Relaxed structures: Pnma Cd2GeAs4(001) on I-42m Zr3GeO8(001)

1 cell of Cd2GeAs4(001) on 2 of Zr3GeO8(001), with [010] along [110]; the film is strained by −2.0% and −4.5% in the plane and +3.1% along its normal. The learned potential PET-MAD placed the film on the substrate, for up to three pairs of terminations. DFT then relaxed up to 6 Å on each side of the interface, with the rest of the substrate held and the rest of the film rigid, and the same atoms of each slab alone.

The interface (32 As, 16 Cd, 16 Ge, 64 O and 24 Zr atoms), relaxed in r2SCAN+rVV10:
152
Lattice="5.0088 5.0088 0 -5.0088 5.0088 0 0 0 60.48" pbc="T T F"
O 1.334 1.342 7.131
O -1.346 3.671 7.13
O 3.663 3.671 7.13
O 1.334 6.351 7.131
Ge 2.499 2.505 7.836
Ge 2.499 7.514 7.836
Zr -0.006 5.011 8.067
Zr 5.003 5.011 8.067
O 1.418 3.585 8.799
O -1.429 6.434 8.798
O 3.58 6.434 8.798
O 1.418 8.594 8.799
O 0.961 0.966 9.733
O -0.971 4.044 9.732
O 4.038 4.044 9.732
O 0.961 5.975 9.733
Zr -0.002 2.507 10.622
Zr -2.508 5.012 10.623
Zr 2.501 5.012 10.623
Zr -0.002 7.516 10.622
O -1.531 1.532 11.553
O -3.479 3.48 11.552
O 1.53 3.48 11.552
O -1.531 6.541 11.553
O 1.069 1.069 12.315
O -1.069 3.94 12.315
O 3.94 3.94 12.315
O 1.069 6.078 12.315
Ge 0 0 13.252
Zr -2.504 2.504 13.252
Zr 2.504 2.504 13.252
Ge 0 5.009 13.252
O -1.069 1.069 14.189
O -3.94 3.94 14.189
O 1.069 3.94 14.189
O -1.069 6.078 14.189
O 1.519 1.519 14.914
O -1.519 3.49 14.914
O 3.49 3.49 14.914
O 1.519 6.528 14.914
Zr 0 2.504 15.866
Zr -2.504 5.009 15.866
Zr 2.504 5.009 15.866
Zr 0 7.513 15.866
O -0.985 0.985 16.817
O -4.023 4.023 16.817
O 0.985 4.023 16.817
O -0.985 5.994 16.817
O 1.435 1.435 17.542
O -1.435 3.573 17.542
O 3.573 3.573 17.542
O 1.435 6.444 17.542
Zr 0 0 18.479
Ge -2.504 2.504 18.479
Ge 2.504 2.504 18.479
Zr 0 5.009 18.479
O -1.435 1.435 19.416
O -3.573 3.573 19.416
O 1.435 3.573 19.416
O -1.435 6.444 19.416
O 0.986 0.986 20.141
O -0.986 4.023 20.141
O 4.023 4.023 20.141
O 0.986 5.994 20.141
Zr 0 2.504 21.093
Zr -2.504 5.009 21.093
Zr 2.504 5.009 21.093
Zr 0 7.513 21.093
O -3.493 3.494 22.047
O 1.523 3.482 22.026
O -1.527 6.537 22.034
O 3.489 6.524 22.047
O -1.071 3.935 22.772
O 3.92 3.939 22.786
O -3.928 6.082 22.788
O 1.058 6.09 22.768
Zr 2.491 2.51 23.717
Ge -0.004 5.011 23.696
Ge 4.999 5.015 23.691
Zr 2.501 7.507 23.725
O -1.05 1.087 24.624
O 1.1 3.945 24.579
O -1.106 6.067 24.609
O 1.035 8.939 24.623
O -1.515 3.51 25.388
O 3.476 3.496 25.445
O 1.464 6.502 25.383
O -3.493 6.517 25.461
Zr -0.121 2.365 26.346
Zr -2.378 5.086 26.306
Zr 0.081 7.634 26.289
Zr 2.33 4.898 26.354
O 0.805 3.935 27.224
O -3.67 3.832 27.272
O -0.918 6.113 27.299
O 3.505 6.27 27.257
As 1.106 1.315 28.94
As 3.53 3.64 28.932
Cd -0.044 6.485 29.542
Cd -2.417 4.41 29.881
As 1.516 3.299 30.22
Ge 4.247 5.507 30.197
As 2.39 6.972 30.63
As -1.009 5.607 31.904
Ge -2.629 7.328 32.329
As 0.126 9.603 32.319
Cd -1.572 3.254 32.965
Cd 1.324 6.118 33.017
As 0.437 1.617 33.569
As 3.111 4.234 33.578
As -2.053 4.062 35.499
As 0.557 6.724 35.505
Cd -3.942 5.835 36.066
Cd -1.224 8.619 36.077
Ge -0.138 4.792 36.761
As 2.587 7.059 36.778
As 1.498 3.127 37.309
As -0.021 9.688 38.314
As -1.121 5.747 38.839
Ge 1.605 8.01 38.859
Cd 2.702 4.198 39.55
Cd 0.409 1.978 39.556
As -1.492 3.737 40.121
As 0.907 6.083 40.117
As 1.014 1.237 42.066
As 3.414 3.583 42.064
Cd -2.105 4.478 42.633
Cd 0.193 6.701 42.634
As 1.387 3.249 43.343
Ge 4.111 5.509 43.325
As 2.48 7.181 43.869
As -1.004 5.633 44.875
Ge -2.638 7.301 45.42
As 0.084 9.564 45.406
Cd -1.438 3.325 46.113
Cd 1.278 6.114 46.114
As 0.457 1.56 46.681
As 3.065 4.219 46.682
As -2.067 4.076 48.594
As 0.551 6.708 48.602
Cd -3.968 5.803 49.175
Cd -1.166 8.623 49.17
As 2.6 7.041 49.829
Ge -0.191 4.824 49.878
As 1.484 3.156 50.255
As 0.068 9.579 51.463
As -1.062 5.694 52.045
Ge 1.742 7.906 52.01
Cd 0.163 2.044 52.307
Cd 2.597 4.472 52.315
As -1.495 3.732 53.409
As 0.903 6.133 53.404

The strained slab of Pnma Cd2GeAs4(001) alone (32 As, 16 Cd and 8 Ge atoms), relaxed in r2SCAN+rVV10:
56
Lattice="5.0088 5.0088 0 -5.0088 5.0088 0 0 0 38.4" pbc="T T F"
As 0.905 1.199 6.863
As 3.271 3.566 6.862
Cd -2.418 4.544 7.974
Cd -0.077 6.888 7.974
Ge 4.112 5.367 8.232
As 1.343 3.127 8.262
As 2.438 7.038 8.76
As -1.121 5.593 10.085
Ge 2.217 2.25 10.433
As -0.03 9.504 10.398
Cd -1.627 3.207 11.093
Cd 1.256 6.108 11.107
As 0.307 1.501 11.678
As 2.961 4.165 11.676
As -2.158 4.006 13.605
As 0.452 6.667 13.611
Cd -4.046 5.778 14.173
Cd -1.329 8.563 14.183
Ge -0.243 4.736 14.867
As 2.482 7.003 14.884
As 1.394 3.07 15.415
As -0.126 9.632 16.421
As -1.226 5.69 16.946
Ge 1.5 7.954 16.965
Cd 0.304 1.922 17.662
Cd 2.597 4.141 17.656
As -1.597 3.68 18.227
As 0.802 6.027 18.224
As 0.909 1.181 20.173
As 3.309 3.526 20.171
Cd -2.209 4.421 20.74
Cd 0.088 6.644 20.741
As 1.282 3.193 21.45
Ge 4.006 5.453 21.431
As 2.375 7.125 21.975
As -1.109 5.576 22.981
Ge -2.743 7.245 23.527
As -0.02 9.508 23.512
Cd -1.543 3.269 24.22
Cd 1.174 6.058 24.221
As 0.352 1.503 24.787
As 2.96 4.162 24.788
As -2.172 4.02 26.7
As 0.447 6.652 26.709
Cd -4.073 5.747 27.281
Cd -1.271 8.566 27.276
As 2.495 6.984 27.935
Ge -0.295 4.768 27.985
As 1.379 3.099 28.362
As -0.037 9.522 29.569
Ge 1.637 7.85 30.116
As -1.167 5.638 30.152
Cd 0.058 1.988 30.413
Cd 2.492 4.416 30.421
As -1.599 3.676 31.516
As 0.798 6.076 31.511

The interface (32 As, 16 Cd, 16 Ge, 64 O and 24 Zr atoms), relaxed in r2SCAN+rVV10:
152
Lattice="5.0088 5.0088 0 -5.0088 5.0088 0 0 0 60.48" pbc="T T F"
O 1.163 1.177 7.189
O -1.17 3.853 7.19
O 3.839 3.853 7.19
O 1.163 6.186 7.189
Zr -0.005 2.514 8.147
Zr -2.511 5.018 8.147
Zr 2.498 5.018 8.147
Zr -0.005 7.523 8.147
O -1.504 1.508 9.039
O -3.507 3.511 9.038
O 1.502 3.511 9.038
O -1.504 6.517 9.039
O 1.074 1.077 9.865
O -1.073 3.934 9.864
O 1.074 6.085 9.865
O -1.073 8.943 9.864
Ge 0 0 10.776
Zr -2.505 2.506 10.751
Zr 2.503 2.506 10.751
Ge 0 5.009 10.776
O -1.078 1.078 11.687
O -3.929 3.932 11.688
O 1.079 3.932 11.688
O -1.078 6.087 11.687
O 1.519 1.519 12.431
O -1.519 3.49 12.431
O 3.49 3.49 12.431
O 1.519 6.528 12.431
Zr 0 2.504 13.383
Zr -2.504 5.009 13.383
Zr 2.504 5.009 13.383
Zr 0 7.513 13.383
O -0.985 0.985 14.334
O -4.023 4.023 14.334
O 0.985 4.023 14.334
O -0.985 5.994 14.334
O 1.435 1.435 15.059
O -1.435 3.573 15.059
O 3.573 3.573 15.059
O 1.435 6.444 15.059
Zr 0 0 15.996
Ge -2.504 2.504 15.996
Ge 2.504 2.504 15.996
Zr 0 5.009 15.996
O -1.435 1.435 16.933
O -3.573 3.573 16.933
O 1.435 3.573 16.933
O -1.435 6.444 16.933
O 0.986 0.986 17.658
O -0.986 4.023 17.658
O 4.023 4.023 17.658
O 0.986 5.994 17.658
Zr 0 2.504 18.61
Zr -2.504 5.009 18.61
Zr 2.504 5.009 18.61
Zr 0 7.513 18.61
O -1.519 1.519 19.561
O -3.49 3.49 19.561
O 1.519 3.49 19.561
O -1.519 6.528 19.561
O 1.069 1.069 20.286
O -1.069 3.94 20.286
O 3.94 3.94 20.286
O 1.069 6.078 20.286
Ge 0 0 21.223
Zr -2.504 2.504 21.223
Zr 2.504 2.504 21.223
Ge 0 5.009 21.223
O -1.07 1.071 22.143
O 1.069 3.938 22.147
O -1.068 6.082 22.144
O 1.069 8.944 22.142
O -1.526 3.477 22.917
O -3.483 6.525 22.916
O 1.526 6.526 22.906
O -1.527 8.489 22.905
Zr 2.498 5.003 23.833
Zr -0.013 7.493 23.815
Zr -0.015 2.48 23.854
Zr -2.519 4.994 23.861
O 4.053 5.92 24.733
O -0.939 5.951 24.743
O 0.962 8.992 24.737
O 0.999 4.003 24.756
O -1.39 3.561 25.607
O -3.569 6.347 25.586
O 1.484 6.391 25.645
O -1.439 8.531 25.646
Zr 0.045 4.997 26.397
Zr -0.009 9.931 26.422
Ge -2.447 2.482 26.597
Ge -2.526 7.427 26.553
O -1.212 1.415 27.317
O -3.546 3.687 27.308
O -1.426 6.245 27.336
O 1.26 3.455 27.35
As 1.23 5.962 29.079
As -1.147 8.776 29.059
Cd -0.192 3.895 29.88
Cd -2.712 6.839 29.854
As 3.275 5.69 30.348
Ge 0.601 7.867 30.376
As -2.62 4.402 30.807
As 0.926 2.897 32.067
Ge 2.478 4.678 32.474
As -0.288 6.951 32.487
Cd -1.425 3.44 33.146
Cd -3.57 5.561 33.143
As 1.751 6.598 33.727
As -0.602 8.982 33.733
As -0.69 4.047 35.658
As -3.089 6.395 35.652
Cd 1.091 5.943 36.23
Cd -1.2 8.167 36.22
Ge 0.005 2.116 36.914
As -2.72 4.383 36.931
As 3.377 5.459 37.462
As -0.112 7.012 38.468
As 0.988 3.07 38.993
Ge -1.738 5.334 39.012
Cd 2.174 6.53 39.703
Cd -0.542 9.319 39.709
As -1.04 3.407 40.271
As -3.649 6.069 40.274
As 1.462 5.915 42.218
As -1.147 8.578 42.219
Cd -0.326 4.024 42.788
Cd -3.037 6.81 42.787
As 3.489 5.582 43.497
Ge 0.765 7.841 43.478
As -2.612 4.505 44.022
As 0.871 2.956 45.028
Ge 2.505 4.625 45.574
As -0.217 6.888 45.559
Cd -1.411 3.438 46.268
Cd -3.704 5.658 46.267
As 1.811 6.551 46.835
As -0.59 8.901 46.834
As -3.074 6.408 48.747
As -0.684 4.032 48.756
Cd 1.033 5.947 49.323
Cd -1.174 8.136 49.328
Ge 0.058 2.148 50.032
As -2.733 4.364 49.982
As 3.392 5.488 50.409
As -0.201 6.902 51.616
As 0.93 3.018 52.199
Ge -1.874 5.23 52.163
Cd 2.279 6.805 52.468
Cd -0.296 9.386 52.46
As -1.036 3.456 53.557
As -3.647 6.065 53.563
